Relaxed point defects in Ta2W5 (C2/m)

Each is one defect in a periodic cell, named by the atoms that it adds and removes. Nearby atoms may have rearranged, and its site needn't be the most stable one. Unless it was free, the lattice is the bulk crystal's, which may come from another functional.

Cu in place of one Ta atom (CuTa15W40), relaxed in r2SCAN:
56
Lattice="0.5215 9.0461 -5.2751 -0.5215 9.0461 5.2751 9.1 0 5.299" pbc="T T T"
W 0.535 9.046 -5.252
Cu 1.665 9.046 -2.254
W 4.289 9.046 -1.485
W 2.125 6.809 -0.723
W 6.955 9.046 -0.688
W 2.125 11.283 -0.723
W 0 4.535 -0.006
W 4.808 6.787 0.008
W 0.019 9.046 -0.013
W 4.808 11.305 0.008
W 0 13.557 -0.006
W 2.673 4.506 0.729
W 7.492 6.79 0.742
W 2.666 9.046 0.685
W 7.492 11.302 0.742
W 2.673 13.586 0.729
W 0.507 2.233 1.512
W 5.317 4.518 1.507
W 0.513 6.787 1.488
W 5.319 9.046 1.504
W 0.513 11.305 1.488
W 5.317 13.574 1.507
W 0.507 15.859 1.512
Ta 3.166 2.233 2.279
Ta 8.002 4.528 2.278
Ta 3.183 6.781 2.261
Ta 8.06 9.046 2.308
Ta 3.183 11.311 2.261
Ta 8.002 13.564 2.278
Ta 3.166 15.86 2.279
Ta 5.899 2.26 3.031
Ta 1.099 4.513 3.014
Ta 5.917 6.791 3.022
Ta 1.098 9.046 3.011
Ta 5.917 11.301 3.022
Ta 1.099 13.579 3.014
Ta 5.899 15.832 3.031
W 8.594 2.266 3.81
W 3.771 4.516 3.795
W 8.605 6.798 3.801
W 3.779 9.046 3.776
W 8.605 11.295 3.801
W 3.771 13.576 3.795
W 8.594 15.826 3.81
W 6.426 4.529 4.573
W 1.608 6.789 4.565
W 6.439 9.046 4.576
W 1.608 11.304 4.565
W 6.426 13.563 4.573
W 4.285 6.797 5.287
W 4.285 11.296 5.287
W 6.964 6.794 6.013
W 2.126 9.046 6.003
W 6.964 11.298 6.013
W 4.791 9.046 6.781
Ta 7.473 9.046 7.573

Cu in place of one W atom (CuTa16W39), relaxed in r2SCAN:
56
Lattice="0.5215 9.0461 -5.2751 -0.5215 9.0461 5.2751 9.1 0 5.299" pbc="T T T"
W 0.531 9.046 -5.261
Ta 1.643 9.046 -2.278
W 4.304 9.046 -1.481
W 2.139 6.794 -0.716
W 6.941 9.046 -0.701
W 2.139 11.298 -0.716
W 0.002 4.526 -0.005
W 4.804 6.78 0.01
W 0.002 9.046 0.017
W 4.804 11.312 0.01
W 0.002 13.566 -0.005
W 2.678 4.515 0.723
W 7.486 6.783 0.732
W 2.672 9.046 0.73
W 7.486 11.31 0.732
W 2.678 13.577 0.723
W 0.516 2.253 1.485
W 5.315 4.516 1.513
W 0.517 6.784 1.503
W 5.326 9.046 1.5
W 0.517 11.308 1.503
W 5.315 13.576 1.513
W 0.516 15.839 1.485
Ta 3.181 2.223 2.25
Ta 3.181 15.87 2.25
Ta 8 4.526 2.281
Ta 3.186 6.785 2.277
Ta 8.009 9.046 2.289
Ta 3.186 11.307 2.277
Ta 8 13.567 2.281
Ta 5.908 2.257 3.022
Ta 1.104 4.507 3.01
Ta 5.91 6.79 3.029
Ta 5.91 11.302 3.029
Ta 1.104 13.586 3.01
Ta 5.908 15.835 3.022
Ta 1.115 9.046 3.06
W 8.589 2.265 3.809
W 3.78 4.525 3.795
W 8.59 6.791 3.809
W 3.784 9.046 3.798
W 8.59 11.301 3.809
W 3.78 13.567 3.795
W 8.589 15.828 3.809
W 6.416 4.53 4.578
W 1.613 6.775 4.571
W 6.424 9.046 4.58
W 1.613 11.318 4.571
W 6.416 13.562 4.578
W 4.274 6.807 5.284
W 4.274 11.285 5.284
Cu 2.147 9.046 5.946
W 6.963 6.788 6.015
W 6.963 11.304 6.015
W 4.785 9.046 6.781
Ta 7.497 9.046 7.573
